Computed properties of KLi2LaBi2 (P-3m1)

KLi2LaBi2 was built from NaLi2LaBi2 (P-3m1; itself a constructed crystal) by replacing Na by K.

PBEsol: plane-wave DFT (GPAW), gave the structure
G0W0@HSE06: many-body GW (VASP), at the PBEsol geometry
PET-OMAD-S: machine-learned potential, relaxed for itself

Computing times, on virtual CPUs of a shared Intel Xeon server
Method | k-points | One run
PBEsol (GPAW) | 7×7×4 | 6.4 min on 2 CPUs
r2SCAN (GPAW) | 7×7×4 | 23 min on 2 CPUs
HSE06 (VASP) | 3×3×2 | not given
G0W0@HSE06 (VASP) | 4×4×2 | not given
PET-OMAD-S | n/a | under 1 s on 1 CPU
One run is the wall time to compute the 6-atom cell from scratch, at fixed geometry with those k-points, plus any analysis of its bands, orbitals and charges, which differs between methods. Semilocal runs correct the energies, forces and stresses of HSE06 (VASP) for a coarse k-mesh, and a single run's time leaves them out.

An atom moved by 0.9 Å as the cell relaxed, so its bonds may not be those that it was built with. The G0W0@HSE06 k-mesh misses a band edge, which was reached by a step of 0.20 eV along the PBEsol bands. Spin-orbit coupling is left out of the properties listed below, though the crystal holds Bi.

The crystal is trigonal (P-3m1). Its primitive cell in extended XYZ format, in Å:
6
Lattice="4.847 0 0 -2.4235 4.1976 0 0 0 8.7539" pbc="T T T"
Li 0 2.798 2.296
Li 2.424 1.399 6.458
K 0 0 0
La 0 0 4.377
Bi 0 2.798 6.215
Bi 2.424 1.399 2.539

Property | PBEsol | G0W0@HSE06 | PET-OMAD-S
Band gap (eV) | 0.60 | 1.17 | n/a
Formation energy (eV/atom) | −0.710 | n/a | −0.701
Volume per atom (Å³) | 29.68 | n/a | 30.22
Bulk modulus (GPa) | 23 | n/a | 19

In PBEsol the gap is indirect; the valence edge is mainly Bi p. r2SCAN-L in the program VASP has no result, as it failed a test of convergence. The hybrid M08-HX in the program VASP has no result, as it failed a test of convergence.

At 0 K, PBEsol finds no imaginary vibration at the zone centre, though PET-OMAD-S finds it unstable, with imaginary vibration in a supercell of 48 atoms (down to 44i cm⁻¹).